Relaxed crystal structures

Cs2GeF6 (Fm-3m), relaxed in PBE:
{"group": "Fm-3m", "cell": {"a": 9.214}, "sites": [["Cs", "8c", 0.25, 0.25, 0.25], ["Ge", "4a", 0, 0, 0], ["F", "24e", 0.1994, 0, 0]]}

Cs3LaF6 (Fm-3m), relaxed in PBE:
{"group": "Fm-3m", "cell": {"a": 10.371}, "sites": [["Cs", "8c", 0.25, 0.25, 0.25], ["Cs", "4b", 0.5, 0.5, 0.5], ["La", "4a", 0, 0, 0], ["F", "24e", 0.2243, 0, 0]]}

CsSbF6 (R-3), relaxed in PBE:
{"group": "R-3", "cell": {"a": 8.235, "c": 8.43}, "sites": [["Cs", "3b", 0, 0, 0.5], ["Sb", "3a", 0, 0, 0], ["F", "18f", 0.1305, 0.2168, 0.134]]}

CsSbF6 (Fm-3m), relaxed in PBE:
{"group": "Fm-3m", "cell": {"a": 9.908}, "sites": [["Cs", "4b", 0.5, 0.5, 0.5], ["Sb", "4a", 0, 0, 0], ["F", "24e", 0.194, 0, 0]]}

CsSbF6 (R3m), relaxed in PBE:
{"group": "R3m", "cell": {"a": 7.447, "c": 18.887}, "sites": [["Cs", "3a", 0, 0, 0.21], ["Sb", "3a", 0, 0, -0.001], ["F", "9b", 0.1218, -0.1218, -0.0599], ["F", "9b", -0.1202, 0.1202, 0.059]]}

CsBiF6 (R-3), relaxed in PBE:
{"group": "R-3", "cell": {"a": 8.329, "c": 8.537}, "sites": [["Cs", "3b", 0, 0, 0.5], ["Bi", "3a", 0, 0, 0], ["F", "18f", 0.1487, 0.2229, 0.1415]]}

CsSbF6 (P63mc), relaxed in PBE:
{"group": "P6_3mc", "cell": {"a": 7.576, "c": 12.232}, "sites": [["Cs", "2b", "1/3", "2/3", 0.3212], ["Sb", "2b", "1/3", "2/3", -0.0046], ["F", "6c", 0.453, -0.453, -0.0956], ["F", "6c", 0.2151, -0.2151, 0.088]]}

CsNbF6 (R-3m), relaxed in PBE:
{"group": "R-3m", "cell": {"a": 8.24, "c": 8.466}, "sites": [["Cs", "3a", 0, 0, 0], ["Nb", "3b", 0, 0, 0.5], ["F", "18h", 0.1089, 0.8911, 0.6328]]}

CsNbF6 (P63mc), relaxed in PBE:
{"group": "P6_3mc", "cell": {"a": 7.524, "c": 12.46}, "sites": [["Cs", "2b", "1/3", "2/3", 0.3221], ["Nb", "2b", "1/3", "2/3", 0.0024], ["F", "6c", 0.4545, -0.4545, -0.0859], ["F", "6c", 0.2154, -0.2154, 0.0938]]}
